Relaxed structures from a DFT study of CH3C(CH2)CH3 adsorbed on Si-terminated tetragonal WSi2(112)

They can include metastable forms and reference structures, such as a clean host or a free molecule. Learned potentials proposed many of the starting structures, and made any amorphous part.

A slab (C4H8Si60W24), relaxed in rev-vdW-DF2 with the first 48 atoms held:
96
Lattice="12.8777 0 0 -3.2607 9.6582 0 0 0 25" pbc="T T F"
Si 3.079 3.092 6
Si 9.518 3.092 6
Si -0.154 6.311 6
Si 6.285 6.311 6
Si 3.051 9.531 6
Si 9.49 9.531 6
Si 5.51 2.3 6.67
Si 11.949 2.3 6.67
Si 2.276 5.519 6.67
Si 8.715 5.519 6.67
Si -0.957 8.739 6.67
Si 5.482 8.739 6.67
W 1.479 1.485 7.322
W 7.918 1.485 7.322
W 4.685 4.705 7.322
W 11.124 4.705 7.322
W 1.451 7.924 7.322
W 7.89 7.924 7.322
Si 3.887 0.671 7.973
Si 10.326 0.671 7.973
Si 0.654 3.89 7.973
Si 7.093 3.89 7.973
Si 3.86 7.109 7.973
Si 10.299 7.109 7.973
Si 3.085 3.098 8.643
Si 9.524 3.098 8.643
Si -0.148 6.317 8.643
Si 6.29 6.317 8.643
Si 3.057 9.537 8.643
Si 9.496 9.537 8.643
W 5.493 2.283 9.294
W 11.932 2.283 9.294
W 2.26 5.503 9.294
W 8.699 5.503 9.294
W -0.973 8.722 9.294
W 5.465 8.722 9.294
Si 1.462 1.468 9.946
Si 7.901 1.468 9.946
Si 4.668 4.688 9.946
Si 11.107 4.688 9.946
Si 1.435 7.907 9.946
Si 7.874 7.907 9.946
Si 3.893 0.676 10.616
Si 10.332 0.676 10.616
Si 0.66 3.896 10.616
Si 7.099 3.896 10.616
Si 3.866 7.115 10.616
Si 10.304 7.115 10.616
W 3.08 3.082 11.268
W 9.533 3.106 11.337
W -0.159 6.314 11.268
W 6.276 6.309 11.268
W 3.042 9.531 11.271
W 9.497 9.521 11.284
Si 5.509 2.288 11.884
Si 11.934 2.301 11.899
Si 2.272 5.517 11.876
Si 8.72 5.504 11.879
Si -0.96 8.731 11.88
Si 5.465 8.734 11.873
Si 1.466 1.457 12.742
Si 4.658 4.677 12.744
Si 11.133 4.708 12.695
Si 7.843 7.912 12.729
Si 7.881 1.466 12.755
Si 1.427 7.901 12.751
W 3.911 0.701 13.187
W 10.349 0.689 13.155
W 0.69 3.91 13.161
W 7.14 3.921 13.19
W 3.884 7.136 13.184
W 10.326 7.143 13.184
Si 3.042 3.083 13.883
Si -0.179 6.274 13.875
Si 6.205 6.324 13.878
Si 3.014 9.541 13.892
Si 9.469 9.491 13.894
Si 9.432 2.952 14.039
Si 8.528 5.817 14.341
Si 5.449 2.483 14.394
Si 2.27 5.596 14.374
Si -0.857 8.733 14.392
Si 5.413 8.927 14.365
Si -0.698 2.163 14.467
C 10.206 3.42 15.794
H 10.407 4.502 15.823
C 11.454 2.609 16.212
H 10.353 0.728 16.451
H 9.356 3.223 16.477
H -0.148 4.372 16.481
C 11.067 1.357 17.003
C -0.454 3.468 17.03
H 11.949 0.741 17.241
H 0.458 2.905 17.288
H 10.594 1.652 17.957
H -0.932 3.787 17.973

A slab (C4H8Si60W24), relaxed in rev-vdW-DF2 with the first 48 atoms held:
96
Lattice="12.8777 0 0 -3.2607 9.6582 0 0 0 25" pbc="T T F"
Si 3.079 3.092 6
Si 9.518 3.092 6
Si -0.154 6.311 6
Si 6.285 6.311 6
Si 3.051 9.531 6
Si 9.49 9.531 6
Si 5.51 2.3 6.67
Si 11.949 2.3 6.67
Si 2.276 5.519 6.67
Si 8.715 5.519 6.67
Si -0.957 8.739 6.67
Si 5.482 8.739 6.67
W 1.479 1.485 7.322
W 7.918 1.485 7.322
W 4.685 4.705 7.322
W 11.124 4.705 7.322
W 1.451 7.924 7.322
W 7.89 7.924 7.322
Si 3.887 0.671 7.973
Si 10.326 0.671 7.973
Si 0.654 3.89 7.973
Si 7.093 3.89 7.973
Si 3.86 7.109 7.973
Si 10.299 7.109 7.973
Si 3.085 3.098 8.643
Si 9.524 3.098 8.643
Si -0.148 6.317 8.643
Si 6.29 6.317 8.643
Si 3.057 9.537 8.643
Si 9.496 9.537 8.643
W 5.493 2.283 9.294
W 11.932 2.283 9.294
W 2.26 5.503 9.294
W 8.699 5.503 9.294
W -0.973 8.722 9.294
W 5.465 8.722 9.294
Si 1.462 1.468 9.946
Si 7.901 1.468 9.946
Si 4.668 4.688 9.946
Si 11.107 4.688 9.946
Si 1.435 7.907 9.946
Si 7.874 7.907 9.946
Si 3.893 0.676 10.616
Si 10.332 0.676 10.616
Si 0.66 3.896 10.616
Si 7.099 3.896 10.616
Si 3.866 7.115 10.616
Si 10.304 7.115 10.616
W 3.077 3.086 11.278
W 9.529 3.084 11.263
W -0.157 6.309 11.264
W 6.279 6.324 11.266
W 3.053 9.525 11.257
W 9.483 9.527 11.275
Si 5.497 2.298 11.893
Si 11.957 2.252 11.882
Si 2.269 5.519 11.882
Si 8.672 5.536 11.859
Si -0.951 8.744 11.882
Si 5.472 8.741 11.88
Si 7.92 1.472 12.645
Si 11.16 4.728 12.581
Si 1.433 1.465 12.846
Si 4.681 4.653 12.774
Si 1.426 7.89 12.815
Si 7.896 7.889 12.775
W 7.133 3.904 13.124
W 3.927 0.696 13.192
W 10.327 0.714 13.202
W 0.661 3.924 13.19
W 3.896 7.131 13.18
W 10.338 7.126 13.179
Si 3.066 9.462 13.834
Si 3.094 3.018 13.911
Si 6.312 6.185 13.903
Si -0.143 6.306 13.884
Si 9.435 9.527 13.912
Si 9.175 5.102 14.2
Si 11.538 2.743 14.264
Si 2.491 5.405 14.371
Si 5.792 8.52 14.352
Si -0.938 8.821 14.368
Si 5.992 2.088 14.522
Si 8.978 2.639 14.575
C 8.205 2.159 16.296
C 6.642 2.144 16.376
H 8.604 1.157 16.523
H 6.467 4.328 16.469
H 3.246 9.641 16.726
C 6.129 3.438 17.021
H 8.607 2.85 17.059
H 5.027 3.462 17.054
H 5.054 0.892 17.207
C 6.155 0.929 17.17
H 6.502 3.514 18.058
H 6.529 0.972 18.208

A slab (C4H8Si60W24), relaxed in rev-vdW-DF2 with the first 48 atoms held:
96
Lattice="12.8777 0 0 -3.2607 9.6582 0 0 0 25" pbc="T T F"
Si 3.079 3.092 6
Si 9.518 3.092 6
Si -0.154 6.311 6
Si 6.285 6.311 6
Si 3.051 9.531 6
Si 9.49 9.531 6
Si 5.51 2.3 6.67
Si 11.949 2.3 6.67
Si 2.276 5.519 6.67
Si 8.715 5.519 6.67
Si -0.957 8.739 6.67
Si 5.482 8.739 6.67
W 1.479 1.485 7.322
W 7.918 1.485 7.322
W 4.685 4.705 7.322
W 11.124 4.705 7.322
W 1.451 7.924 7.322
W 7.89 7.924 7.322
Si 3.887 0.671 7.973
Si 10.326 0.671 7.973
Si 0.654 3.89 7.973
Si 7.093 3.89 7.973
Si 3.86 7.109 7.973
Si 10.299 7.109 7.973
Si 3.085 3.098 8.643
Si 9.524 3.098 8.643
Si -0.148 6.317 8.643
Si 6.29 6.317 8.643
Si 3.057 9.537 8.643
Si 9.496 9.537 8.643
W 5.493 2.283 9.294
W 11.932 2.283 9.294
W 2.26 5.503 9.294
W 8.699 5.503 9.294
W -0.973 8.722 9.294
W 5.465 8.722 9.294
Si 1.462 1.468 9.946
Si 7.901 1.468 9.946
Si 4.668 4.688 9.946
Si 11.107 4.688 9.946
Si 1.435 7.907 9.946
Si 7.874 7.907 9.946
Si 3.893 0.676 10.616
Si 10.332 0.676 10.616
Si 0.66 3.896 10.616
Si 7.099 3.896 10.616
Si 3.866 7.115 10.616
Si 10.304 7.115 10.616
W 3.072 3.093 11.288
W 9.517 3.086 11.271
W -0.15 6.309 11.26
W 6.289 6.306 11.26
W 3.049 9.528 11.28
W 9.485 9.534 11.266
Si 5.495 2.304 11.886
Si 11.951 2.302 11.871
Si 2.292 5.499 11.882
Si 8.706 5.534 11.873
Si 5.497 8.74 11.878
Si -0.985 8.738 11.972
Si 1.486 7.874 12.558
Si 7.924 1.474 12.745
Si 11.093 4.648 12.741
Si 1.501 1.434 12.812
Si 4.656 4.68 12.807
Si 7.865 7.898 12.773
W 3.898 7.132 13.144
W 3.968 0.678 13.215
W 10.37 0.703 13.18
W 7.12 3.927 13.179
W 0.67 3.967 13.19
W 10.281 7.098 13.155
Si -0.254 6.312 13.842
Si 9.529 3.022 13.896
Si 3.062 3.084 13.916
Si 6.282 6.268 13.87
Si 9.54 9.425 13.923
Si 3.111 9.494 13.87
Si -0.626 2.154 14.334
Si 5.677 2.261 14.367
Si 8.951 5.383 14.364
Si 5.639 8.675 14.368
Si 2.273 5.664 14.493
Si 0.643 8.368 14.8
C 1.954 6.178 16.368
C 1.53 7.681 16.385
H -0.12 5.455 16.502
H 2.403 8.331 16.56
H 4.085 6.585 16.701
H 1.101 4.239 16.926
C 0.857 5.311 16.992
C 3.267 5.997 17.145
H 3.578 4.94 17.16
H 0.845 7.853 17.238
H 0.738 5.572 18.059
H 3.138 6.325 18.192

A slab (C4H8Si60W24), relaxed in rev-vdW-DF2 with the first 48 atoms held:
96
Lattice="12.8777 0 0 -3.2607 9.6582 0 0 0 25" pbc="T T F"
Si 3.079 3.092 6
Si 9.518 3.092 6
Si -0.154 6.311 6
Si 6.285 6.311 6
Si 3.051 9.531 6
Si 9.49 9.531 6
Si 5.51 2.3 6.67
Si 11.949 2.3 6.67
Si 2.276 5.519 6.67
Si 8.715 5.519 6.67
Si -0.957 8.739 6.67
Si 5.482 8.739 6.67
W 1.479 1.485 7.322
W 7.918 1.485 7.322
W 4.685 4.705 7.322
W 11.124 4.705 7.322
W 1.451 7.924 7.322
W 7.89 7.924 7.322
Si 3.887 0.671 7.973
Si 10.326 0.671 7.973
Si 0.654 3.89 7.973
Si 7.093 3.89 7.973
Si 3.86 7.109 7.973
Si 10.299 7.109 7.973
Si 3.085 3.098 8.643
Si 9.524 3.098 8.643
Si -0.148 6.317 8.643
Si 6.29 6.317 8.643
Si 3.057 9.537 8.643
Si 9.496 9.537 8.643
W 5.493 2.283 9.294
W 11.932 2.283 9.294
W 2.26 5.503 9.294
W 8.699 5.503 9.294
W -0.973 8.722 9.294
W 5.465 8.722 9.294
Si 1.462 1.468 9.946
Si 7.901 1.468 9.946
Si 4.668 4.688 9.946
Si 11.107 4.688 9.946
Si 1.435 7.907 9.946
Si 7.874 7.907 9.946
Si 3.893 0.676 10.616
Si 10.332 0.676 10.616
Si 0.66 3.896 10.616
Si 7.099 3.896 10.616
Si 3.866 7.115 10.616
Si 10.304 7.115 10.616
W 3.075 3.09 11.268
W 9.515 3.084 11.288
W -0.161 6.308 11.27
W 6.279 6.313 11.274
W 3.055 9.527 11.271
W 9.48 9.531 11.261
Si 5.515 2.293 11.876
Si 11.941 2.278 11.879
Si 2.277 5.513 11.871
Si 8.704 5.524 11.883
Si -0.964 8.739 11.88
Si 5.497 8.736 11.882
Si 11.087 4.709 12.737
Si 1.405 7.904 12.746
Si 1.458 1.488 12.752
Si 7.895 1.46 12.801
Si 4.648 4.688 12.763
Si 7.846 7.918 12.809
W 3.916 0.703 13.175
W 0.7 3.94 13.172
W 7.128 3.919 13.182
W 3.88 7.127 13.164
W 10.328 7.144 13.179
W 10.369 0.687 13.283
Si 9.494 9.564 13.84
Si 3.032 3.102 13.886
Si 9.469 3.099 13.91
Si -0.202 6.324 13.889
Si 6.229 6.328 13.89
Si 2.961 9.522 13.867
Si 5.404 2.529 14.374
Si 11.852 2.611 14.351
Si 2.183 5.748 14.365
Si 8.62 5.73 14.392
Si -1.021 8.921 14.401
Si 5.244 8.959 14.439
C 10.347 0.242 15.682
H 7.862 9.144 15.868
H 8.03 1.671 16.114
H 10.647 1.163 16.216
C 5.734 9.359 16.212
C 8.129 0.814 16.8
H 6.502 7.39 16.775
H 7.116 0.453 17.042
C 5.884 8.202 17.193
H 4.904 7.777 17.462
H 8.591 1.184 17.734
H 6.372 8.552 18.121

A slab (C4H8Si60W24), relaxed in rev-vdW-DF2 with the first 48 atoms held:
96
Lattice="12.8777 0 0 -3.2607 9.6582 0 0 0 25" pbc="T T F"
Si 3.079 3.092 6
Si 9.518 3.092 6
Si -0.154 6.311 6
Si 6.285 6.311 6
Si 3.051 9.531 6
Si 9.49 9.531 6
Si 5.51 2.3 6.67
Si 11.949 2.3 6.67
Si 2.276 5.519 6.67
Si 8.715 5.519 6.67
Si -0.957 8.739 6.67
Si 5.482 8.739 6.67
W 1.479 1.485 7.322
W 7.918 1.485 7.322
W 4.685 4.705 7.322
W 11.124 4.705 7.322
W 1.451 7.924 7.322
W 7.89 7.924 7.322
Si 3.887 0.671 7.973
Si 10.326 0.671 7.973
Si 0.654 3.89 7.973
Si 7.093 3.89 7.973
Si 3.86 7.109 7.973
Si 10.299 7.109 7.973
Si 3.085 3.098 8.643
Si 9.524 3.098 8.643
Si -0.148 6.317 8.643
Si 6.29 6.317 8.643
Si 3.057 9.537 8.643
Si 9.496 9.537 8.643
W 5.493 2.283 9.294
W 11.932 2.283 9.294
W 2.26 5.503 9.294
W 8.699 5.503 9.294
W -0.973 8.722 9.294
W 5.465 8.722 9.294
Si 1.462 1.468 9.946
Si 7.901 1.468 9.946
Si 4.668 4.688 9.946
Si 11.107 4.688 9.946
Si 1.435 7.907 9.946
Si 7.874 7.907 9.946
Si 3.893 0.676 10.616
Si 10.332 0.676 10.616
Si 0.66 3.896 10.616
Si 7.099 3.896 10.616
Si 3.866 7.115 10.616
Si 10.304 7.115 10.616
W 3.073 3.092 11.27
W 9.522 3.087 11.264
W -0.154 6.312 11.273
W 6.28 6.309 11.269
W 3.054 9.532 11.284
W 9.485 9.528 11.27
Si 5.505 2.3 11.861
Si 11.941 2.299 11.882
Si 2.271 5.52 11.884
Si 8.715 5.513 11.882
Si -0.969 8.737 11.877
Si 5.476 8.734 11.882
Si 1.457 1.453 12.762
Si 7.914 1.47 12.751
Si 4.665 4.67 12.764
Si 11.108 4.675 12.763
Si 1.44 7.897 12.762
Si 7.875 7.886 12.754
W 3.913 0.708 13.179
W 10.353 0.7 13.175
W 0.682 3.924 13.18
W 7.119 3.905 13.175
W 3.893 7.145 13.188
W 10.325 7.141 13.185
Si 3.074 3.051 13.879
Si 9.53 3.054 13.874
Si 6.292 6.244 13.882
Si -0.146 6.27 13.889
Si 3.043 9.509 13.883
Si 9.494 9.494 13.884
Si -0.751 2.228 14.393
Si 5.649 2.233 14.445
Si 2.47 5.441 14.396
Si 8.876 5.445 14.387
Si 5.725 8.61 14.379
Si -0.755 8.657 14.369
H 8.192 2.196 16.35
C 5.516 2.263 16.497
H 1.549 9.326 16.565
H 4.447 2.138 16.702
H 5.903 3.259 16.738
H 8.409 0.473 16.807
C 6.358 1.157 16.788
H 3.19 8.652 16.873
C 7.813 1.379 16.99
C 2.505 9.484 17.093
H 7.991 1.693 18.038
H 2.274 9.444 18.177
